Relaxed surfaces of MnCoSi4 (C2/m)

Miller indices refer to the conventional cell with roughly a = 7.8 Å, b = 9.9 Å, c = 7.8 Å, beta = 90.1°. A slab's termination, or an adsorbate's site, needn't be the most stable one. Unless it was free, the lattice is the bulk crystal's, which may come from another functional.

A (110) slab (8 Co, 8 Mn and 32 Si atoms), relaxed in r2SCAN:
48
Lattice="6.2725 0 0 -0.0681 7.7936 0 0 0 25.4543" pbc="T T F"
Si 2.67 6.032 7.31
Si 5.784 7.322 7.375
Si 6.168 3.516 7.471
Si 3.146 1.75 7.63
Co 4.721 5.335 7.912
Co 2.191 3.914 8.074
Mn 1.549 7.783 8.328
Mn 5.371 1.475 8.497
Si 0.697 5.609 8.614
Si 3.855 7.473 8.804
Si 4.195 3.449 9.035
Si 1.205 2.13 9.136
Si 5.022 5.66 10.186
Si 2.061 4.271 10.306
Si 2.29 0.358 10.548
Si 5.515 2.098 10.708
Mn 0.877 6.258 10.857
Mn 4.521 7.781 11
Co 4.062 3.866 11.409
Co 1.463 2.434 11.556
Si 3.117 6.011 11.688
Si 0.073 4.255 11.84
Si 0.32 0.325 12.136
Si 3.584 1.729 12.216
Si 1.146 5.997 13.238
Si 4.411 7.4 13.318
Si 4.657 3.471 13.615
Si 1.613 1.714 13.767
Co 3.267 5.292 13.898
Co 0.668 3.86 14.046
Mn 0.141 7.738 14.455
Mn 3.853 1.468 14.597
Si 5.488 5.628 14.747
Si 2.44 7.367 14.906
Si 2.669 3.454 15.148
Si 5.981 2.066 15.268
Si 3.525 5.596 16.319
Si 0.535 4.277 16.419
Si 0.875 0.253 16.65
Si 4.034 2.117 16.84
Mn 5.631 6.251 16.957
Mn 3.113 7.736 17.126
Co 2.539 3.812 17.38
Co 0.009 2.391 17.543
Si 1.584 5.976 17.824
Si 4.835 4.21 17.983
Si 5.218 0.403 18.079
Si 2.06 1.694 18.144

A (011) slab (16 Co, 16 Mn and 64 Si atoms), relaxed in r2SCAN:
96
Lattice="7.7585 0 0 -0.1101 12.5664 0 0 0 25.5595" pbc="T T F"
Si 6.012 4.102 7.323
Si 1.682 10.397 7.324
Si 0.465 1.089 7.382
Si 7.303 7.358 7.411
Si 4.294 1.412 7.538
Si 3.521 7.688 7.509
Si 1.788 4.593 7.742
Si 5.984 10.831 7.765
Co 5.365 6.183 7.907
Mn 2.336 12.554 7.884
Mn 3.822 10.002 8.019
Co 3.931 3.642 8.108
Co 0.007 3.098 8.427
Mn -0.048 9.377 8.417
Mn 1.486 6.789 8.533
Co 6.32 0.584 8.603
Si 2.166 2.264 8.583
Si 5.562 8.519 8.609
Si 7.442 5.406 8.818
Si 0.248 11.702 8.792
Si 4.232 12.003 9.04
Si 3.506 5.691 9.098
Si 2.097 8.921 9.216
Si 5.676 2.662 9.284
Si 2.172 0.247 10.182
Si 5.612 6.515 10.222
Si 4.183 9.832 10.306
Si 3.549 3.54 10.36
Si 7.435 3.753 10.63
Si 0.301 10.023 10.601
Si 5.706 0.697 10.8
Co 1.512 2.338 10.842
Si 2.106 6.95 10.775
Mn 6.203 8.687 10.913
Mn -0.014 6.064 11.042
Co -0.036 12.326 11.063
Co 3.822 11.846 11.443
Mn 3.86 5.543 11.474
Mn 5.405 2.915 11.611
Co 2.348 9.263 11.637
Si 1.743 4.636 11.711
Si 5.932 10.903 11.706
Si 3.554 1.577 11.883
Si 4.181 7.848 11.866
Si 0.304 8.079 12.146
Si 7.451 1.79 12.186
Si 5.993 5.084 12.268
Si 1.721 11.374 12.299
Si 1.765 2.65 13.291
Si 5.927 8.926 13.26
Si 0.308 5.943 13.373
Si 7.345 12.221 13.413
Si 4.205 6.157 13.677
Si 3.467 12.452 13.693
Si 6.015 3.097 13.848
Mn 2.353 4.819 13.949
Si 1.716 9.397 13.853
Co 5.301 11.037 13.923
Mn 3.898 2.191 14.086
Co 3.826 8.454 14.117
Mn 0.014 1.669 14.517
Co 7.684 7.974 14.497
Mn 1.445 11.613 14.647
Co 6.247 5.396 14.718
Si 5.653 0.784 14.784
Si 2.053 7.037 14.76
Si 0.324 3.981 14.929
Si 7.347 10.277 14.959
Si 4.21 4.194 15.199
Si 2.147 1.218 15.338
Si 3.466 10.468 15.253
Si 5.587 7.486 15.377
Si 2.082 5.071 16.276
Si 5.552 11.379 16.343
Si 4.252 2.043 16.461
Si 3.417 8.297 16.519
Si 0.316 2.328 16.742
Si 7.401 8.598 16.768
Mn 6.273 0.945 17.027
Si 5.593 5.47 16.976
Co 1.439 7.15 16.956
Si 2.087 11.781 16.95
Co -0.007 4.636 17.132
Mn -0.062 10.923 17.143
Co 3.828 4.091 17.451
Mn 3.826 10.298 17.541
Co 2.394 1.55 17.652
Mn 5.312 7.746 17.676
Si 5.97 3.141 17.818
Si 1.664 9.469 17.794
Si 3.464 6.322 18.021
Si 4.237 0.046 18.051
Si 0.455 0.375 18.148
Si 1.746 3.632 18.237
Si 7.294 6.644 18.177
Si 5.967 9.902 18.236

A (001) slab (8 Co, 8 Mn and 32 Si atoms), relaxed in r2SCAN with the first 19 atoms held:
48
Lattice="6.2725 0 0 -1.4742 6.0968 0 0 0 28.8285" pbc="T T F"
Mn 4.599 1.317 11.425
Mn 0.2 4.779 11.425
Si 2.312 0.884 11.778
Si 0.316 2.455 11.778
Mn 3.85 4.891 12.952
Si 3.576 2.52 13.179
Si 1.609 4.068 13.179
Si 5.493 1.02 13.541
Si -0.299 5.579 13.541
Co 1.459 1.854 13.895
Si 4.659 3.89 14.933
Si 2.686 5.443 14.933
Co 4.052 1.677 15.321
Co 0.678 4.333 15.321
Si 2.044 0.567 15.709
Si 0.071 2.12 15.709
Co 3.271 4.157 16.747
Si 5.029 0.431 17.102
Si -0.763 4.99 17.102
Si 4.841 3.891 7.211
Si 2.644 5.62 7.211
Co 4.171 1.737 7.655
Co 0.708 4.462 7.655
Si 2.069 0.693 7.867
Si 0.187 2.174 7.867
Co 3.322 4.221 8.95
Si 5.112 0.512 9.298
Si -0.704 5.089 9.298
Si 3.172 2.011 9.652
Si 1.209 3.555 9.652
Mn 0.939 1.193 9.957
Si 4.476 3.643 11.058
Si 2.489 5.206 11.058
Si 3.136 1.944 17.468
Si 1.152 3.505 17.468
Mn 0.892 1.134 17.69
Si 4.414 3.55 18.892
Si 2.413 5.124 18.892
Mn 4.581 1.202 19.221
Mn 0.092 4.735 19.221
Si 2.281 0.852 19.594
Si 0.292 2.417 19.594
Mn 3.831 4.868 20.671
Si 3.609 2.511 21.038
Si 1.592 4.098 21.038
Si 5.543 1.023 21.361
Si -0.309 5.628 21.361
Co 1.451 1.843 21.478

A (12-1) slab (24 Co, 24 Mn and 96 Si atoms), relaxed in r2SCAN:
144
Lattice="10.9193 0 0 0.0503 14.8266 0 0 0 24.2872" pbc="T T F"
Mn 5.484 2.467 7.213
Si 4.267 0.444 7.3
Si 6.722 0.459 7.291
Mn 5.463 5.511 7.341
Si 9.599 11.621 7.341
Si 0.914 7.77 7.447
Si 6.85 11.607 7.364
Si 3.724 3.923 7.45
Si 7.222 3.993 7.487
Co 0.056 5.6 7.509
Si 4.6 7.683 7.458
Si 1.81 0.114 7.598
Si 9.087 0.157 7.618
Si 4.506 11.221 7.618
Si 1.29 3.638 7.707
Si 9.661 3.654 7.731
Si 7.021 7.247 7.735
Co 6.099 9.448 7.687
Co 10.331 9.487 7.747
Si 0.979 11.287 7.671
Si 9.413 7.313 7.769
Mn 10.916 13.488 7.773
Mn 0.013 1.588 7.93
Co 5.559 13.374 7.905
Mn 2.74 7.81 8.922
Si 4.245 2.143 9.135
Si 6.741 2.143 9.14
Si 1.545 5.773 9.129
Si 3.999 5.77 9.076
Mn 2.767 10.927 9.079
Co 8.245 10.893 9.143
Si 1.795 13.085 9.2
Si 1.063 9.358 9.297
Si 4.483 9.359 9.313
Si 9.215 13.086 9.252
Co 3.422 0.017 9.43
Si 1.721 1.789 9.425
Si 9.209 1.84 9.446
Si 6.462 5.456 9.422
Si 9.946 5.455 9.477
Co 7.56 14.791 9.476
Si 6.97 8.932 9.647
Si 4.244 12.677 9.619
Co 2.766 3.885 9.709
Mn 8.199 3.96 9.686
Si 9.429 8.938 9.688
Si 6.738 12.639 9.652
Mn 8.221 6.911 9.895
Mn 10.955 13.23 10.766
Mn 0.006 1.42 10.948
Si 1.288 11.202 10.92
Si 9.745 11.186 10.917
Co 5.461 1.424 10.994
Si 1.531 7.498 10.966
Si 4.009 7.473 10.96
Si 6.449 3.596 11.131
Si 9.964 3.569 11.124
Si 9.232 14.733 11.128
Co 0.712 5.363 11.247
Si 3.738 10.803 11.244
Si 1.801 14.737 11.161
Co 4.781 5.306 11.269
Si 6.442 7.117 11.346
Si 7.221 10.787 11.283
Si 9.968 7.096 11.351
Si 1.488 3.175 11.483
Si 3.954 3.163 11.505
Co 0.046 9.267 11.472
Mn 5.471 9.269 11.463
Si 4.242 14.333 11.515
Si 6.715 14.328 11.526
Mn 5.499 12.296 11.646
Mn 8.187 3.739 12.641
Si 6.972 1.708 12.762
Si 9.444 1.703 12.772
Co 2.722 6.769 12.815
Mn 8.216 6.767 12.824
Si 1.28 12.861 12.804
Si 9.733 12.873 12.782
Si 3.719 8.94 12.937
Si 7.245 8.919 12.941
Si 6.466 5.249 13.004
Si 9.949 5.233 13.043
Co 2.055 10.673 13.04
Co 8.906 10.73 13.018
Si 0.966 1.299 13.126
Si 4.455 1.303 13.159
Si 7.238 12.44 13.156
Si 3.723 12.467 13.164
Si 1.237 8.538 13.321
Si 9.678 8.563 13.327
Mn 2.762 14.616 13.34
Co 8.226 14.612 13.293
Si 1.48 4.834 13.367
Si 3.942 4.85 13.37
Mn 2.731 2.806 13.521
Mn 5.466 9.125 14.392
Si 6.949 3.397 14.635
Si 4.257 7.098 14.599
Si 6.716 7.104 14.64
Mn 5.487 12.075 14.602
Co 10.921 12.151 14.579
Si 9.442 3.359 14.669
Co 6.127 1.245 14.811
Si 3.74 10.581 14.811
Si 4.477 14.196 14.841
Co 10.215 1.193 14.857
Si 7.225 10.58 14.865
Si 1.046 14.247 14.862
Si 4.472 2.95 15.035
Si 1.704 6.678 14.99
Si 9.204 6.676 14.974
Si 0.972 2.951 15.087
Co 5.442 5.143 15.144
Si 6.946 13.893 15.147
Mn 10.92 5.109 15.208
Si 1.222 10.263 15.158
Si 9.688 10.266 15.211
Si 9.442 13.893 15.152
Mn 0.028 8.226 15.366
Co 8.128 2.662 16.382
Mn 2.754 14.448 16.357
Mn 2.771 2.548 16.515
Co 3.356 6.549 16.54
Si 4.274 8.722 16.518
Si 1.789 4.749 16.616
Co 7.588 6.588 16.6
Si 6.666 8.789 16.552
Si 1.478 12.398 16.581
Si 4.026 12.382 16.557
Si 0.907 1.095 16.69
Si 4.55 1.053 16.669
Si 9.181 4.815 16.669
Si 1.853 8.266 16.84
Si 9.087 8.353 16.829
Co 2.712 10.436 16.778
Si 6.465 12.043 16.8
Si 9.963 12.113 16.837
Si 4.088 4.414 16.946
Si 6.837 4.429 16.923
Mn 8.224 10.525 16.947
Si 6.914 0.75 16.997
Si 9.369 0.766 16.987
Mn 8.203 13.569 17.074
